Relaxed structures: Fm-3m TaN(100) on Fm-3m KBr(100)

9 cells of TaN(100) on 4 of KBr(100), with [01-1] along [011]; the film is strained by −0.6% and −0.6% in the plane and +0.6% along its normal. The learned potential PET-MAD placed the film on the substrate, for up to three pairs of terminations. DFT then relaxed up to 6 Å on each side of the interface, with the rest of the substrate held and the rest of the film rigid, and the same atoms of each slab alone.

The interface (24 Br, 24 K, 54 N and 54 Ta atoms), relaxed in r2SCAN+rVV10:
156
Lattice="9.2563 0 0 0 9.2563 0 0 0 44.8" pbc="T T F"
K 2.315 2.314 6.875
K 6.943 2.314 6.875
Br 0 4.626 6.858
Br 4.628 4.626 6.858
K 2.315 6.942 6.875
K 6.943 6.942 6.875
Br 0 9.254 6.858
Br 4.628 9.254 6.858
K 0.012 0.008 10.129
K 4.64 0.008 10.129
Br 2.309 2.313 10.139
Br 6.938 2.313 10.139
K 0.012 4.636 10.129
K 4.64 4.636 10.129
Br 2.309 6.941 10.139
Br 6.938 6.941 10.139
Br 0 0 13.41
Br 4.628 0 13.41
K 2.314 2.314 13.41
K 6.942 2.314 13.41
Br 0 4.628 13.41
Br 4.628 4.628 13.41
K 2.314 6.942 13.41
K 6.942 6.942 13.41
K 0 0 16.682
K 4.628 0 16.682
Br 2.314 2.314 16.682
Br 6.942 2.314 16.682
K 0 4.628 16.682
K 4.628 4.628 16.682
Br 2.314 6.942 16.682
Br 6.942 6.942 16.682
K 2.306 2.314 19.922
K 6.926 2.313 19.91
Br 9.249 4.634 19.942
Br 9.25 9.25 19.941
Br 4.609 4.665 19.965
K 2.274 6.942 19.998
K 6.955 6.943 19.981
Br 4.609 9.22 19.967
Br 2.278 2.314 23.116
Br 6.923 2.311 23.079
K 9.227 0.04 23.213
K 9.226 4.588 23.213
K 4.607 4.662 23.205
K 4.605 9.22 23.21
Br 7.034 6.943 23.319
Br 2.15 6.943 23.445
N 0.078 2.312 26.204
N 0.073 5.374 26.167
N 3.189 5.372 26.232
N 6.235 5.374 26.227
N 0.073 8.501 26.172
N 3.187 8.506 26.242
N 6.231 8.512 26.233
N 3.19 2.312 26.3
N 6.241 2.316 26.303
Ta 1.641 6.934 26.514
Ta 7.764 6.945 26.537
Ta 1.633 0.787 26.616
Ta 7.794 0.789 26.621
Ta 1.64 3.833 26.614
Ta 7.796 3.846 26.618
Ta 4.717 6.945 26.628
Ta 4.724 0.791 26.675
Ta 4.723 3.858 26.671
Ta 0.036 2.284 28.54
Ta 0.045 5.382 28.493
Ta 3.111 5.376 28.538
Ta 6.217 5.366 28.546
Ta 0.047 8.439 28.492
Ta 3.11 8.438 28.537
Ta 6.215 8.446 28.545
Ta 3.118 2.275 28.581
Ta 6.203 2.273 28.588
N 1.577 6.909 28.749
N 7.759 6.912 28.743
N 1.573 0.732 28.78
N 4.653 0.721 28.818
N 7.758 0.73 28.779
N 1.575 3.828 28.777
N 4.656 3.826 28.813
N 7.754 3.827 28.777
N 4.665 6.905 28.786
N 0.079 5.411 30.724
N 0.084 8.486 30.725
N 0.083 2.322 30.753
N 3.164 2.324 30.787
N 6.258 2.32 30.79
N 3.162 5.414 30.755
N 6.259 5.411 30.758
N 3.161 8.487 30.756
N 6.26 8.488 30.758
Ta 1.63 0.784 31.108
Ta 4.724 0.78 31.112
Ta 7.819 0.782 31.107
Ta 1.631 3.883 31.107
Ta 4.721 3.885 31.11
Ta 7.816 3.882 31.106
Ta 1.629 6.961 31.105
Ta 4.724 6.961 31.108
Ta 7.817 6.961 31.104
Ta 2.902 2.077 33.063
Ta 5.987 2.077 33.063
Ta 9.072 2.077 33.063
Ta 2.902 5.162 33.063
Ta 5.987 5.162 33.063
Ta 9.072 5.162 33.063
Ta 2.902 8.248 33.063
Ta 5.987 8.248 33.063
Ta 9.072 8.248 33.063
N 1.352 0.531 33.289
N 4.438 0.531 33.289
N 7.523 0.531 33.289
N 1.352 3.617 33.289
N 4.438 3.617 33.289
N 7.523 3.617 33.289
N 1.352 6.702 33.289
N 4.438 6.702 33.289
N 7.523 6.702 33.289
N 2.948 2.09 35.288
N 6.033 2.09 35.288
N 9.119 2.09 35.288
N 2.948 5.176 35.288
N 6.033 5.176 35.288
N 9.119 5.176 35.288
N 2.948 8.261 35.288
N 6.033 8.261 35.288
N 9.119 8.261 35.288
Ta 1.405 0.545 35.546
Ta 4.49 0.545 35.546
Ta 7.576 0.545 35.546
Ta 1.405 3.63 35.546
Ta 4.49 3.63 35.546
Ta 7.576 3.63 35.546
Ta 1.405 6.716 35.546
Ta 4.49 6.716 35.546
Ta 7.576 6.716 35.546
Ta 2.915 2.066 37.474
Ta 6.001 2.066 37.474
Ta 9.086 2.066 37.474
Ta 2.915 5.151 37.474
Ta 6.001 5.151 37.474
Ta 9.086 5.151 37.474
Ta 2.915 8.237 37.474
Ta 6.001 8.237 37.474
Ta 9.086 8.237 37.474
N 1.374 0.526 37.84
N 4.46 0.526 37.84
N 7.545 0.526 37.84
N 1.374 3.612 37.84
N 4.46 3.612 37.84
N 7.545 3.612 37.84
N 1.374 6.697 37.84
N 4.46 6.697 37.84
N 7.545 6.697 37.84

The strained slab of Fm-3m TaN(100) alone (54 N and 54 Ta atoms), relaxed in r2SCAN+rVV10:
108
Lattice="9.2563 0 0 0 9.2563 0 0 0 25.6" pbc="T T F"
N 0.212 2.456 6.966
N 3.298 2.455 6.967
N 6.383 2.455 6.967
N 0.213 5.54 6.967
N 3.298 5.541 6.967
N 6.383 5.542 6.966
N 0.212 8.626 6.967
N 3.297 8.627 6.966
N 6.384 8.626 6.967
Ta 1.758 0.915 7.362
Ta 4.844 0.914 7.362
Ta 7.929 0.914 7.362
Ta 1.759 3.999 7.362
Ta 4.844 4 7.362
Ta 7.929 4 7.362
Ta 1.759 7.085 7.362
Ta 4.843 7.085 7.362
Ta 7.93 7.085 7.362
Ta 0.18 2.433 9.288
Ta 3.259 2.44 9.288
Ta 6.349 2.435 9.288
Ta 0.173 5.525 9.288
Ta 3.263 5.521 9.289
Ta 6.351 5.518 9.288
Ta 0.178 8.606 9.289
Ta 3.266 8.604 9.288
Ta 6.344 8.611 9.288
N 1.723 0.889 9.523
N 4.801 0.897 9.523
N 7.891 0.892 9.523
N 1.715 3.983 9.523
N 4.806 3.978 9.523
N 7.894 3.975 9.523
N 1.72 7.063 9.523
N 4.809 7.06 9.523
N 7.886 7.068 9.523
N 0.228 2.472 11.501
N 3.306 2.48 11.5
N 6.396 2.475 11.501
N 0.22 5.566 11.5
N 3.311 5.561 11.501
N 6.398 5.558 11.501
N 0.226 8.646 11.501
N 3.313 8.643 11.501
N 6.391 8.651 11.5
Ta 1.784 0.937 11.855
Ta 4.861 0.945 11.855
Ta 7.952 0.94 11.856
Ta 1.776 4.03 11.855
Ta 4.867 4.025 11.856
Ta 7.955 4.023 11.855
Ta 1.781 7.111 11.856
Ta 4.869 7.108 11.855
Ta 7.947 7.116 11.855
Ta 3.024 2.252 13.809
Ta 6.11 2.252 13.809
Ta 9.195 2.252 13.809
Ta 3.024 5.338 13.809
Ta 6.11 5.338 13.809
Ta 9.195 5.338 13.809
Ta 3.024 8.423 13.809
Ta 6.11 8.423 13.809
Ta 9.195 8.423 13.809
N 1.475 0.707 14.036
N 4.56 0.707 14.036
N 7.646 0.707 14.036
N 1.475 3.793 14.036
N 4.56 3.793 14.036
N 7.646 3.793 14.036
N 1.475 6.878 14.036
N 4.56 6.878 14.036
N 7.646 6.878 14.036
N 3.071 2.266 16.035
N 6.156 2.266 16.035
N 9.242 2.266 16.035
N 3.071 5.351 16.035
N 6.156 5.351 16.035
N 9.242 5.351 16.035
N 3.071 8.437 16.035
N 6.156 8.437 16.035
N 9.242 8.437 16.035
Ta 1.527 0.721 16.292
Ta 4.613 0.721 16.292
Ta 7.698 0.721 16.292
Ta 1.527 3.806 16.292
Ta 4.613 3.806 16.292
Ta 7.698 3.806 16.292
Ta 1.527 6.891 16.292
Ta 4.613 6.891 16.292
Ta 7.698 6.891 16.292
Ta 3.038 2.242 18.22
Ta 6.123 2.242 18.22
Ta 9.209 2.242 18.22
Ta 3.038 5.327 18.22
Ta 6.123 5.327 18.22
Ta 9.209 5.327 18.22
Ta 3.038 8.413 18.22
Ta 6.123 8.413 18.22
Ta 9.209 8.413 18.22
N 1.497 0.702 18.587
N 4.582 0.702 18.587
N 7.668 0.702 18.587
N 1.497 3.788 18.587
N 4.582 3.788 18.587
N 7.668 3.788 18.587
N 1.497 6.873 18.587
N 4.582 6.873 18.587
N 7.668 6.873 18.587
